Relaxed point defects in Bi3AsTe3 (P21/m)

Each is one defect in a periodic cell, named by the atoms that it adds and removes. Nearby atoms may have rearranged, and its site needn't be the most stable one. Unless it was free, the lattice is the bulk crystal's, which may come from another functional.

Mo in place of one Bi atom (As8Bi23MoTe24, charge +3), loosely relaxed in HSE06:
56
Lattice="8.8095 -8.6701 0.1616 -8.8095 -8.6701 -0.1616 0.3536 -8.6701 -12.2449" pbc="T T T"
Bi -0.796 -22.747 -10.842
Te -3.023 -20.592 -10.829
Bi -0.789 -18.408 -10.77
Te -3.04 -16.258 -10.791
Bi -0.789 -14.11 -10.769
Te -3.022 -11.925 -10.83
Bi -0.796 -9.771 -10.844
Te 1.503 -20.573 -10.655
Te -7.314 -16.258 -10.729
Te 1.493 -16.259 -10.701
Te 5.797 -16.26 -10.681
Te 1.504 -11.946 -10.655
Bi -3.112 -11.894 -7.95
Bi -3.093 -16.259 -7.909
Bi 1.092 -16.26 -7.888
Bi 1.083 -20.575 -7.831
Bi 5.69 -16.259 -7.801
Bi 5.696 -11.954 -7.789
Bi 1.082 -11.943 -7.832
Bi 1.028 -7.59 -7.78
As -0.778 -18.388 -7.658
Te -5.188 -14.075 -7.693
As -0.778 -14.131 -7.658
Te 3.632 -18.414 -7.564
Te 3.632 -14.105 -7.565
As -0.791 -9.8 -7.599
Te 3.621 -9.774 -7.533
As 8.019 -14.048 -7.438
Bi -0.586 -18.384 -4.765
Bi -0.586 -14.134 -4.764
Bi -0.706 -9.906 -4.768
Bi -0.705 -5.271 -4.767
As -7.609 -11.897 -4.677
Bi -5.236 -14.121 -4.559
As 1.222 -16.259 -4.472
As 1.2 -11.95 -4.516
Bi -5.175 -9.716 -4.48
Bi 3.574 -9.73 -4.4
As 1.15 -7.587 -4.358
Te -3.23 -16.26 -4.264
Bi 3.634 -14.132 -4.32
Te -3.196 -11.921 -4.27
Te -3.176 -7.588 -4.215
Te 5.614 -11.925 -4.106
Mo 1.028 -7.587 -1.991
Bi 1.075 -16.258 -1.665
Bi 1.058 -11.974 -1.682
Bi 1.058 -3.2 -1.682
Te -1.262 -14.054 -1.546
Te -5.579 -9.798 -1.532
Te -0.938 -9.425 -1.516
Te -0.939 -5.749 -1.515
Te 3.231 -14.043 -1.372
Te 7.542 -9.791 -1.386
Te 2.868 -9.419 -1.408
Te 2.869 -5.756 -1.406

Mo in place of one Bi atom (As8Bi23MoTe24, charge +2, atomic moments summing to 1.2 μB), loosely relaxed in HSE06:
56
Lattice="8.8095 -8.6701 0.1616 -8.8095 -8.6701 -0.1616 0.3536 -8.6701 -12.2449" pbc="T T T"
Bi -0.78 -22.749 -10.854
Bi -0.785 -9.761 -10.869
Te -3.026 -20.598 -10.823
Bi -0.828 -18.413 -10.809
Te -3.061 -16.261 -10.813
Te 1.49 -16.246 -10.787
Bi -0.841 -14.098 -10.81
Te -3.029 -11.911 -10.84
Te 1.493 -20.558 -10.662
Te -7.306 -16.253 -10.747
Te 5.8 -16.247 -10.677
Te 1.487 -11.944 -10.664
Bi -3.152 -16.257 -7.906
Bi 1.057 -16.264 -7.93
Bi -3.145 -11.911 -7.94
Bi 1.068 -20.565 -7.827
Bi 5.692 -16.258 -7.802
Bi 1.065 -11.951 -7.833
Bi 5.673 -11.938 -7.767
Bi 1.043 -7.59 -7.787
Te -5.199 -14.077 -7.749
As -0.782 -14.136 -7.653
As -0.782 -18.387 -7.65
Te 3.633 -18.414 -7.583
Te 3.632 -14.099 -7.579
As -0.771 -9.776 -7.606
Te 3.609 -9.776 -7.555
As 8.04 -14.066 -7.431
Bi -0.586 -18.381 -4.769
Bi -0.585 -14.133 -4.773
Bi -0.625 -9.825 -4.785
Bi -0.617 -5.357 -4.766
As -7.596 -11.896 -4.688
As 1.241 -16.259 -4.497
Bi -5.247 -14.097 -4.479
As 1.218 -11.952 -4.528
Bi -5.159 -9.738 -4.475
Te -3.227 -16.253 -4.305
Bi 3.651 -14.104 -4.316
Te -3.207 -11.962 -4.311
Bi 3.573 -9.732 -4.314
Te -3.166 -7.584 -4.228
As 1.089 -7.612 -4.215
Te 5.607 -11.888 -4.123
Bi 1.078 -16.277 -1.681
Bi 1.094 -11.969 -1.691
Mo 0.936 -7.651 -1.727
Bi 1.109 -3.218 -1.689
Te -1.233 -14.063 -1.545
Te -5.536 -9.79 -1.54
Te -1.04 -9.522 -1.518
Te -0.977 -5.669 -1.508
Te 3.246 -14.036 -1.376
Te 7.558 -9.759 -1.396
Te 2.942 -9.479 -1.375
Te 2.925 -5.699 -1.421

Mo in place of one Bi atom (As8Bi23MoTe24, charge +1, atomic moments summing to 2 μB), relaxed in HSE06:
56
Lattice="8.8095 -8.6701 0.1616 -8.8095 -8.6701 -0.1616 0.3536 -8.6701 -12.2449" pbc="T T T"
Bi -0.795 -22.768 -10.849
Te -3.01 -20.595 -10.842
Bi -0.805 -18.439 -10.818
Te -7.304 -16.257 -10.761
Te -3.013 -16.258 -10.85
Te 1.543 -16.255 -10.789
Bi -0.805 -14.076 -10.818
Te -3.011 -11.921 -10.845
Bi -0.795 -9.748 -10.848
Te 5.789 -16.257 -10.695
Te 1.501 -20.591 -10.65
Te 1.501 -11.922 -10.649
Bi -3.158 -16.26 -7.945
Bi 1.029 -16.259 -7.918
Bi -3.165 -11.92 -7.934
Bi 1.043 -20.589 -7.819
Bi 5.662 -16.259 -7.799
Te -5.204 -14.088 -7.766
Bi 1.042 -11.929 -7.819
Bi 5.645 -11.929 -7.771
Bi 1.029 -7.59 -7.793
As -0.794 -18.396 -7.628
Te 3.61 -18.425 -7.594
As -0.795 -14.122 -7.628
Te 3.61 -14.094 -7.594
As -0.79 -9.755 -7.587
Te 3.605 -9.764 -7.604
As 8.02 -14.094 -7.426
Bi -0.572 -18.397 -4.758
Bi -0.572 -14.121 -4.759
As -7.592 -11.902 -4.669
Bi -0.579 -9.753 -4.736
Bi -0.577 -5.423 -4.736
As 1.246 -16.259 -4.503
Bi -5.237 -14.127 -4.464
As 1.215 -11.944 -4.509
Bi -5.164 -9.774 -4.459
Te -3.206 -16.258 -4.357
Te -3.193 -11.964 -4.375
Te -3.174 -7.585 -4.373
Bi 3.644 -14.071 -4.3
Bi 3.574 -9.722 -4.303
Te 5.617 -11.884 -4.21
As 1.169 -7.589 -4.163
Bi 1.076 -16.26 -1.69
Bi 1.067 -11.943 -1.683
Bi 1.069 -3.235 -1.682
Te -1.249 -14.083 -1.553
Mo 0.967 -7.59 -1.563
Te -5.563 -9.803 -1.535
Te -1.059 -9.53 -1.504
Te -1.058 -5.647 -1.503
Te 3.244 -14.043 -1.375
Te 7.559 -9.765 -1.391
Te 2.963 -9.528 -1.4
Te 2.963 -5.651 -1.399

Mo in place of one Bi atom (As8Bi23MoTe24, atomic moments summing to 2.7 μB), loosely relaxed in HSE06:
56
Lattice="8.8095 -8.6701 0.1616 -8.8095 -8.6701 -0.1616 0.3536 -8.6701 -12.2449" pbc="T T T"
Bi -0.799 -22.772 -10.856
Te -3.025 -16.257 -10.869
Bi -0.8 -9.74 -10.857
Te -3.017 -20.59 -10.849
Bi -0.82 -18.431 -10.833
Te -7.311 -16.255 -10.753
Te 1.531 -16.255 -10.803
Bi -0.821 -14.084 -10.833
Te -3.015 -11.922 -10.849
Te 5.779 -16.256 -10.711
Te 1.497 -20.597 -10.638
Te 1.494 -11.915 -10.638
Bi -3.19 -16.259 -7.955
Bi 1.004 -16.259 -7.916
Bi -3.185 -11.922 -7.933
Bi 1.018 -20.583 -7.806
Bi 5.635 -16.258 -7.8
Te -5.221 -14.084 -7.77
Bi 1.016 -11.933 -7.805
Bi 5.624 -11.926 -7.77
Bi 1.007 -7.589 -7.767
As -0.803 -18.392 -7.623
Te 3.599 -18.429 -7.604
As -0.804 -14.125 -7.623
Te 3.598 -14.091 -7.605
As -0.806 -9.752 -7.596
Te 3.588 -9.764 -7.613
As 8.004 -14.094 -7.434
Bi -0.564 -18.407 -4.719
Bi -0.564 -14.111 -4.718
As -7.575 -11.917 -4.657
Bi -0.576 -9.745 -4.73
Bi -0.575 -5.432 -4.73
Te -3.168 -16.262 -4.469
As 1.255 -16.259 -4.494
As 1.233 -11.932 -4.496
Te -3.16 -7.591 -4.471
Bi -5.22 -14.142 -4.419
Te -3.183 -11.962 -4.406
Bi -5.168 -9.775 -4.42
Bi 3.643 -14.076 -4.258
Bi 3.588 -9.709 -4.261
Te 5.628 -11.889 -4.247
As 1.187 -7.59 -4.207
Bi 1.086 -16.258 -1.665
Bi 1.086 -11.892 -1.657
Bi 1.088 -3.287 -1.657
Te -1.236 -14.087 -1.558
Mo 0.948 -7.589 -1.565
Te -5.528 -9.775 -1.525
Te -1.077 -9.575 -1.511
Te -1.074 -5.601 -1.512
Te 3.282 -14.07 -1.362
Te 7.576 -9.761 -1.398
Te 3.025 -9.524 -1.386
Te 3.026 -5.659 -1.382

Mo in place of one Bi atom (As8Bi23MoTe24, charge -1), relaxed in HSE06:
56
Lattice="8.8095 -8.6701 0.1616 -8.8095 -8.6701 -0.1616 0.3536 -8.6701 -12.2449" pbc="T T T"
Te 1.304 -16.258 -10.862
Bi -0.861 -22.752 -10.832
Te -3.098 -20.615 -10.76
Bi -0.927 -18.428 -10.831
Te -7.375 -16.245 -10.759
Bi -0.907 -14.076 -10.842
Te -3.081 -11.883 -10.763
Bi -0.852 -9.745 -10.828
Te 1.4 -20.553 -10.692
Te -3.113 -16.242 -10.749
Te 1.414 -11.932 -10.694
Te 5.75 -16.249 -10.615
Bi 1.433 -16.248 -7.969
Bi 1.415 -20.587 -7.791
Bi -2.806 -16.247 -7.828
Bi -2.781 -11.936 -7.837
Bi 1.423 -11.899 -7.791
As -0.935 -18.378 -7.657
Bi 6.017 -16.247 -7.69
Te -5.391 -14.075 -7.666
As -0.929 -14.122 -7.651
Bi 6.016 -11.885 -7.673
Bi 1.401 -7.568 -7.73
Te 3.44 -18.411 -7.588
Te 3.437 -14.093 -7.577
As -0.957 -9.765 -7.625
As 7.846 -14.058 -7.468
Te 3.419 -9.741 -7.474
Bi -0.686 -18.408 -4.765
Bi -0.685 -14.122 -4.773
As -7.715 -11.933 -4.751
Bi -0.688 -9.763 -4.759
Bi -0.674 -5.443 -4.779
As 1.135 -16.27 -4.568
As 1.095 -11.937 -4.584
Te -3.257 -11.929 -4.465
Bi -5.277 -9.772 -4.479
Te -3.281 -7.592 -4.457
Te -3.276 -16.264 -4.399
Bi -5.286 -14.111 -4.309
Bi 3.537 -14.073 -4.305
Te 5.573 -11.942 -4.293
Bi 3.532 -9.754 -4.109
As 1.145 -7.628 -4.02
Bi 1.095 -16.28 -1.727
Bi 1.035 -11.961 -1.692
Bi 1.043 -3.253 -1.7
Te -1.245 -14.051 -1.559
Mo 1.261 -7.614 -1.628
Te -5.555 -9.777 -1.55
Te -0.873 -9.432 -1.531
Te -0.866 -5.759 -1.536
Te 3.246 -14.089 -1.378
Te 7.567 -9.811 -1.4
Te 3.069 -5.599 -1.284
Te 3.076 -9.607 -1.246

Br in place of one Te atom (As8Bi24BrTe23, charge +1), relaxed in r2SCAN+rVV10:
56
Lattice="8.8095 -8.6701 0.1616 -8.8095 -8.6701 -0.1616 0.3536 -8.6701 -12.2449" pbc="T T T"
Te -2.935 -11.94 -10.951
Te -2.931 -20.575 -10.95
Te -7.209 -16.258 -10.849
Br -2.836 -16.258 -10.771
Te 1.601 -20.574 -10.684
Te 1.641 -16.255 -10.691
Te 5.831 -16.258 -10.738
Te 1.596 -11.94 -10.688
Bi -0.78 -22.796 -10.605
Bi -0.61 -18.516 -10.612
Bi -0.609 -13.997 -10.611
Bi -0.782 -9.72 -10.603
Te -5.304 -14.11 -8.027
Bi -3.264 -11.923 -8.001
Te 3.505 -9.739 -7.867
Te 3.484 -18.429 -7.807
Bi -3.267 -16.259 -7.813
Bi 5.529 -16.257 -7.76
Te 3.485 -14.086 -7.809
Bi 5.547 -11.923 -7.839
As -0.891 -18.442 -7.739
As -0.893 -14.074 -7.738
As -0.927 -9.752 -7.713
As 7.884 -14.094 -7.551
Bi 0.924 -20.617 -7.479
Bi 0.934 -16.258 -7.539
Bi 0.922 -11.9 -7.481
Bi 0.913 -7.588 -7.532
As -7.597 -11.933 -4.767
Te -3.204 -16.257 -4.747
Te -3.199 -11.925 -4.697
As 1.212 -16.256 -4.627
As 1.21 -11.907 -4.607
Te -3.207 -7.585 -4.647
As 1.213 -7.586 -4.62
Bi -0.66 -18.423 -4.473
Bi -5.338 -14.057 -4.51
Bi -0.66 -14.089 -4.473
Te 5.609 -11.919 -4.534
Bi -5.303 -9.763 -4.51
Bi -0.679 -9.74 -4.456
Bi -0.678 -5.43 -4.457
Bi 3.472 -9.785 -4.35
Bi 3.503 -14.081 -4.35
Te -1.148 -14.096 -1.619
Te -5.393 -9.768 -1.557
Te -1.169 -9.733 -1.594
Te -1.17 -5.441 -1.593
Te 7.657 -9.747 -1.457
Bi 1.193 -16.259 -1.428
Te 3.417 -14.083 -1.395
Bi 1.18 -11.931 -1.444
Te 3.426 -9.758 -1.428
Bi 1.17 -7.588 -1.437
Te 3.426 -5.418 -1.425
Bi 1.18 -3.244 -1.445

Br in place of one Te atom (As8Bi24BrTe23, charge -1), relaxed in r2SCAN+rVV10:
56
Lattice="8.8095 -8.6701 0.1616 -8.8095 -8.6701 -0.1616 0.3536 -8.6701 -12.2449" pbc="T T T"
Te -2.96 -20.593 -10.887
Te -2.961 -16.252 -10.902
Te -2.958 -11.917 -10.886
Te -7.175 -16.258 -10.818
Te 1.644 -20.6 -10.679
Te 5.846 -16.256 -10.722
Te 1.647 -11.916 -10.677
Bi -0.761 -22.768 -10.617
Bi -0.702 -18.467 -10.604
Te 1.63 -16.257 -10.648
Bi -0.701 -14.046 -10.605
Bi -0.759 -9.748 -10.616
Bi -3.109 -16.257 -8.029
Te -5.228 -14.13 -7.939
Bi -3.198 -11.951 -7.907
Te 3.554 -18.434 -7.792
Te 3.556 -14.08 -7.793
Te 3.581 -9.714 -7.775
As -0.811 -18.469 -7.657
Bi 5.613 -16.258 -7.733
As -0.811 -14.045 -7.657
Bi 5.613 -11.893 -7.747
As -0.873 -9.742 -7.667
Bi 1.025 -20.643 -7.501
Bi 0.988 -16.256 -7.492
As 7.936 -14.106 -7.506
Bi 1.026 -11.873 -7.5
Bi 0.946 -7.589 -7.503
As -7.474 -12.006 -4.787
Br -2.821 -16.255 -4.733
Te -3.098 -11.981 -4.671
Te -3.121 -7.586 -4.651
As 1.309 -16.256 -4.603
Bi -5.632 -14.297 -4.602
As 1.336 -11.836 -4.625
Bi -5.652 -9.816 -4.633
As 1.164 -7.588 -4.594
Bi -0.777 -18.507 -4.533
Bi -0.775 -14.007 -4.534
Bi 3.158 -14.026 -4.473
Te 5.712 -11.862 -4.512
Bi -1.095 -9.794 -4.539
Bi -1.094 -5.379 -4.54
Bi 3.179 -9.547 -4.437
Te -5.309 -9.791 -1.67
Te -1.034 -14.102 -1.605
Te -1.104 -9.775 -1.569
Te -1.107 -5.4 -1.57
Te 3.497 -14.055 -1.508
Te 3.461 -9.698 -1.477
Te 3.461 -5.474 -1.484
Bi 1.301 -16.258 -1.411
Bi 1.269 -11.893 -1.424
Te 7.776 -9.744 -1.441
Bi 1.182 -7.586 -1.395
Bi 1.269 -3.282 -1.423

Br in place of one Te atom (As8Bi24BrTe23, atomic moments summing to 0.7 μB), relaxed in r2SCAN+rVV10:
56
Lattice="8.8095 -8.6701 0.1616 -8.8095 -8.6701 -0.1616 0.3536 -8.6701 -12.2449" pbc="T T T"
Te -2.94 -20.595 -10.899
Te -2.962 -16.255 -10.907
Te -2.94 -11.914 -10.897
Te -7.159 -16.256 -10.821
Te 1.654 -20.582 -10.674
Te 1.643 -16.257 -10.661
Te 5.87 -16.253 -10.739
Te 1.652 -11.924 -10.675
Bi -0.733 -22.763 -10.599
Bi -0.698 -18.454 -10.598
Bi -0.698 -14.06 -10.599
Bi -0.734 -9.749 -10.598
Bi -3.16 -16.258 -8.04
Te -5.231 -14.098 -7.946
Bi -3.187 -11.929 -7.94
Te 3.571 -18.427 -7.801
Bi 5.625 -16.26 -7.771
Te 3.573 -14.093 -7.803
Bi 5.622 -11.915 -7.78
Te 3.576 -9.747 -7.781
As -0.826 -18.436 -7.668
As -0.827 -14.08 -7.669
As -0.838 -9.749 -7.67
Bi 1.012 -20.606 -7.509
Bi 1 -16.257 -7.502
As 7.969 -14.098 -7.508
Bi 1.013 -11.91 -7.51
Bi 0.997 -7.587 -7.503
As -7.522 -11.911 -4.776
Br -3.029 -16.257 -4.684
Te -3.078 -11.945 -4.673
Te -3.078 -7.585 -4.662
As 1.286 -16.257 -4.603
Bi -5.653 -14.149 -4.599
As 1.286 -11.934 -4.615
Bi -5.644 -9.76 -4.606
As 1.273 -7.587 -4.601
Bi -0.879 -18.497 -4.501
Bi -0.88 -14.017 -4.504
Te 5.732 -11.896 -4.514
Bi -1.052 -9.771 -4.524
Bi -1.051 -5.402 -4.523
Bi 3.164 -14.082 -4.445
Bi 3.156 -9.695 -4.434
Te -5.313 -9.77 -1.66
Te -1.051 -14.109 -1.6
Te -1.079 -9.766 -1.569
Te -1.079 -5.406 -1.567
Te 3.494 -14.073 -1.499
Te 3.471 -9.733 -1.498
Te 3.474 -5.443 -1.503
Bi 1.293 -16.258 -1.405
Bi 1.258 -11.907 -1.415
Te 7.763 -9.742 -1.436
Bi 1.213 -7.587 -1.403
Bi 1.263 -3.27 -1.415

Br in place of one Te atom (As8Bi24BrTe23, charge +1), relaxed in HSE06:
56
Lattice="8.8095 -8.6701 0.1616 -8.8095 -8.6701 -0.1616 0.3536 -8.6701 -12.2449" pbc="T T T"
Te -2.899 -20.591 -10.913
Te -7.2 -16.257 -10.878
Te -2.902 -11.92 -10.913
Te 1.608 -20.563 -10.723
Br -2.816 -16.259 -10.744
Te 1.648 -16.258 -10.725
Te 5.864 -16.256 -10.705
Te 1.607 -11.958 -10.719
Bi -0.763 -22.8 -10.591
Bi -0.59 -18.523 -10.607
Bi -0.593 -13.993 -10.608
Bi -0.763 -9.714 -10.591
Te -5.293 -14.104 -8.049
Bi -3.284 -11.925 -8.013
Bi 5.526 -11.919 -7.852
Te 3.516 -9.743 -7.887
As -0.869 -18.447 -7.777
Te 3.496 -18.43 -7.831
Bi -3.296 -16.259 -7.826
Bi 5.5 -16.257 -7.765
As -0.87 -14.069 -7.777
Te 3.495 -14.085 -7.828
As -0.91 -9.747 -7.75
As 7.9 -14.098 -7.588
Bi 0.925 -20.62 -7.469
Bi 0.937 -16.258 -7.516
Bi 0.924 -11.895 -7.468
Bi 0.908 -7.587 -7.51
Te -3.238 -16.256 -4.751
As -7.637 -11.943 -4.805
As 1.169 -16.256 -4.669
Te -3.235 -11.917 -4.688
As 1.176 -7.586 -4.662
As 1.174 -11.9 -4.644
Te -3.246 -7.585 -4.647
Bi -5.318 -14.048 -4.49
Te 5.574 -11.923 -4.526
Bi -5.284 -9.761 -4.476
Bi -0.659 -18.42 -4.443
Bi -0.659 -14.092 -4.443
Bi -0.672 -9.738 -4.431
Bi -0.673 -5.435 -4.43
Bi 3.526 -14.081 -4.314
Bi 3.491 -9.795 -4.328
Te -1.128 -14.092 -1.62
Te -5.425 -9.77 -1.559
Te -1.144 -9.733 -1.605
Te -1.143 -5.44 -1.606
Te 7.681 -9.757 -1.458
Bi 1.184 -16.257 -1.384
Te 3.384 -14.075 -1.398
Bi 1.173 -11.928 -1.409
Te 3.399 -9.761 -1.439
Bi 1.167 -7.587 -1.401
Te 3.402 -5.418 -1.438
Bi 1.175 -3.249 -1.407

Br in place of one Te atom (As8Bi24BrTe23, atomic moments summing to 0.7 μB), relaxed in HSE06:
56
Lattice="8.8095 -8.6701 0.1616 -8.8095 -8.6701 -0.1616 0.3536 -8.6701 -12.2449" pbc="T T T"
Te -2.898 -20.594 -10.897
Te -7.206 -16.258 -10.883
Te -2.899 -11.921 -10.898
Te 1.602 -20.564 -10.722
Br -2.813 -16.259 -10.723
Te 1.649 -16.257 -10.726
Te 5.858 -16.258 -10.698
Te 1.602 -11.953 -10.723
Bi -0.772 -22.803 -10.59
Bi -0.589 -18.525 -10.597
Bi -0.591 -13.991 -10.597
Bi -0.771 -9.712 -10.59
Te -5.256 -14.11 -8.01
Bi -3.262 -11.925 -7.982
As -0.849 -18.461 -7.763
Te 3.506 -18.436 -7.809
Bi -3.248 -16.257 -7.771
As -0.849 -14.055 -7.762
Te 3.507 -14.079 -7.809
Bi 5.548 -11.918 -7.82
Te 3.554 -9.735 -7.845
Bi 5.502 -16.257 -7.741
As -0.9 -9.734 -7.746
As 7.909 -14.111 -7.584
Bi 0.93 -20.64 -7.47
Bi 0.935 -16.258 -7.512
Bi 0.93 -11.875 -7.47
Bi 0.916 -7.587 -7.518
As -7.639 -11.957 -4.807
Te -3.238 -16.255 -4.728
As 1.162 -16.256 -4.671
Te -3.25 -11.914 -4.672
As 1.181 -7.587 -4.668
As 1.172 -11.886 -4.646
Te -3.274 -7.587 -4.642
Bi -0.656 -18.429 -4.478
Bi -5.331 -14.051 -4.518
Bi -0.655 -14.083 -4.478
Te 5.56 -11.928 -4.509
Bi -5.315 -9.765 -4.514
Bi -0.674 -9.728 -4.452
Bi -0.674 -5.446 -4.452
Bi 3.496 -14.078 -4.353
Bi 3.48 -9.791 -4.354
Te -1.134 -14.087 -1.634
Te -5.438 -9.768 -1.58
Te -1.148 -9.733 -1.611
Te -1.148 -5.443 -1.611
Te 3.392 -9.757 -1.453
Te 7.674 -9.762 -1.473
Te 3.391 -5.418 -1.454
Bi 1.171 -16.259 -1.401
Te 3.371 -14.079 -1.42
Bi 1.168 -11.93 -1.423
Bi 1.162 -7.588 -1.411
Bi 1.168 -3.246 -1.423

Sn in place of one Bi atom (As8Bi23SnTe24, charge +1), loosely relaxed in r2SCAN+rVV10:
56
Lattice="8.8095 -8.6701 0.1616 -8.8095 -8.6701 -0.1616 0.3536 -8.6701 -12.2449" pbc="T T T"
Te -3.022 -20.568 -10.912
Te -3.027 -16.256 -10.89
Te -3.026 -11.938 -10.917
Bi -0.813 -22.76 -10.763
Te 5.759 -16.251 -10.771
Bi -0.818 -9.745 -10.774
Bi -0.788 -18.411 -10.745
Te -7.288 -16.257 -10.726
Bi -0.792 -14.095 -10.735
Te 1.526 -20.616 -10.572
Te 1.552 -16.255 -10.64
Te 1.521 -11.892 -10.573
Bi -3.189 -11.926 -7.963
Bi -3.182 -16.251 -7.944
Bi 5.601 -16.253 -7.825
Te -5.265 -14.093 -7.758
Bi 5.623 -11.908 -7.799
Bi 0.99 -20.592 -7.656
Bi 1.01 -16.25 -7.719
Bi 0.988 -11.914 -7.658
As -0.879 -9.753 -7.651
Bi 0.971 -7.583 -7.683
As -0.858 -18.409 -7.648
Te 3.547 -18.431 -7.637
As -0.859 -14.097 -7.644
Te 3.55 -14.076 -7.643
Te 3.546 -9.745 -7.597
As 7.93 -14.085 -7.489
Bi -0.98 -18.401 -4.697
Bi -0.977 -14.092 -4.68
Bi -1.015 -9.738 -4.721
Bi -1.017 -5.413 -4.708
Te -3.015 -16.254 -4.597
As -7.474 -11.928 -4.616
Te -3.024 -11.923 -4.557
Te -3.056 -7.583 -4.636
As 1.344 -16.256 -4.463
Bi -5.607 -14.092 -4.522
As 1.339 -11.912 -4.453
Bi -5.611 -9.755 -4.526
Bi 3.199 -14.08 -4.375
Te 5.783 -11.909 -4.391
Bi 3.204 -9.742 -4.357
As 1.339 -7.587 -4.404
Bi 1.304 -16.258 -1.562
Te -0.997 -14.077 -1.563
Te -5.293 -9.801 -1.564
Sn 1.237 -7.592 -1.646
Bi 1.29 -11.935 -1.529
Te -0.934 -9.644 -1.544
Te -0.936 -5.543 -1.546
Bi 1.276 -3.238 -1.53
Te 3.526 -14.052 -1.408
Te 7.802 -9.763 -1.405
Te 3.373 -9.604 -1.36
Te 3.365 -5.571 -1.365

Sn in place of one Bi atom (As8Bi23SnTe24, charge +3), relaxed in r2SCAN+rVV10:
56
Lattice="8.8095 -8.6701 0.1616 -8.8095 -8.6701 -0.1616 0.3536 -8.6701 -12.2449" pbc="T T T"
Te -2.871 -11.83 -11.04
Te -2.918 -20.637 -10.88
Te -2.95 -16.199 -10.868
Te 5.791 -16.261 -10.767
Te 1.517 -20.55 -10.696
Bi -0.785 -18.426 -10.653
Te 1.655 -16.246 -10.687
Bi -0.692 -14.101 -10.654
Te 1.611 -11.878 -10.687
Bi -0.826 -22.717 -10.578
Bi -0.828 -9.774 -10.645
Te -6.648 -15.638 -9.963
Bi -3.244 -11.883 -8.053
Te 3.509 -9.76 -7.969
Bi -3.131 -16.401 -7.877
Te -5.393 -14.171 -7.917
Te 3.453 -18.457 -7.802
As -0.9 -18.396 -7.765
Bi 5.519 -16.258 -7.803
As -0.92 -14.068 -7.765
Bi 0.912 -16.224 -7.705
Te 3.472 -14.075 -7.733
Bi 5.526 -11.899 -7.691
As -0.97 -9.807 -7.741
Bi 0.949 -20.642 -7.503
As 7.81 -14.098 -7.521
Bi 0.962 -11.94 -7.526
Sn 0.586 -7.594 -7.423
Te -3.208 -12 -4.809
As -7.595 -11.935 -4.795
Te -3.22 -16.273 -4.651
Te -3.185 -7.606 -4.684
As 1.159 -7.602 -4.717
As 1.207 -11.945 -4.632
Bi -5.269 -9.79 -4.561
Bi -0.644 -18.433 -4.5
As 1.275 -16.269 -4.476
Bi -0.665 -14.118 -4.483
Te 5.61 -11.884 -4.484
Bi -0.735 -9.84 -4.502
Bi -0.718 -5.375 -4.491
Bi 3.545 -14.091 -4.353
Bi 3.447 -9.747 -4.421
Bi -5.339 -14.159 -4.328
Bi 1.288 -16.269 -1.608
Te -1.112 -14.115 -1.623
Te -5.332 -9.792 -1.602
Te -1.163 -9.78 -1.616
Te -1.158 -5.403 -1.609
Bi 1.202 -11.951 -1.457
Te 3.378 -9.716 -1.495
Te 7.713 -9.743 -1.476
Bi 1.081 -7.62 -1.497
Te 3.461 -14.076 -1.389
Bi 1.2 -3.221 -1.42
Te 3.413 -5.47 -1.305

Sn in place of one Bi atom (As8Bi23SnTe24, charge +2, atomic moments summing to 0.6 μB), relaxed in r2SCAN+rVV10:
56
Lattice="8.8095 -8.6701 0.1616 -8.8095 -8.6701 -0.1616 0.3536 -8.6701 -12.2449" pbc="T T T"
Te -2.927 -20.564 -10.883
Te -2.88 -16.243 -10.899
Te -2.857 -11.88 -10.902
Te 1.597 -20.591 -10.682
Te 1.66 -16.262 -10.689
Te 5.864 -16.29 -10.716
Te 1.653 -11.912 -10.68
Bi -0.795 -22.743 -10.575
Bi -0.724 -18.409 -10.588
Te -7.192 -16.201 -10.647
Bi -0.671 -14.092 -10.592
Bi -0.722 -9.735 -10.552
Te -5.323 -14.153 -8.385
Te 3.482 -9.721 -7.957
Te 3.491 -18.447 -7.93
Bi -3.257 -16.251 -7.927
Te 3.508 -14.089 -7.905
Bi -3.281 -11.971 -7.942
Bi 5.543 -11.884 -7.752
As -0.881 -18.435 -7.696
Bi 5.553 -16.271 -7.734
As -0.88 -14.078 -7.702
As -0.875 -9.724 -7.685
Bi 0.95 -20.612 -7.47
Bi 0.951 -16.256 -7.476
As 7.91 -14.124 -7.532
Bi 0.963 -11.907 -7.48
Sn 0.825 -7.567 -7.503
As -7.636 -11.912 -4.771
Te -3.237 -16.245 -4.689
Te -3.237 -11.929 -4.694
Te -3.221 -7.592 -4.656
As 1.175 -7.582 -4.717
As 1.186 -11.931 -4.608
As 1.188 -16.253 -4.53
Bi -5.365 -14.089 -4.484
Te 5.576 -11.903 -4.488
Bi -5.341 -9.76 -4.534
Bi -0.711 -9.764 -4.478
Bi -0.721 -5.402 -4.481
Bi -0.714 -18.406 -4.438
Bi -0.708 -14.087 -4.446
Bi 3.481 -14.078 -4.355
Bi 3.457 -9.736 -4.38
Te -1.114 -14.122 -1.577
Te -5.363 -9.759 -1.605
Te -1.141 -9.775 -1.59
Te -1.146 -5.404 -1.596
Bi 1.235 -16.255 -1.364
Te 3.454 -14.097 -1.412
Bi 1.198 -11.931 -1.413
Te 3.416 -9.736 -1.449
Te 7.692 -9.722 -1.396
Bi 1.152 -7.601 -1.433
Te 3.418 -5.436 -1.429
Bi 1.174 -3.235 -1.399
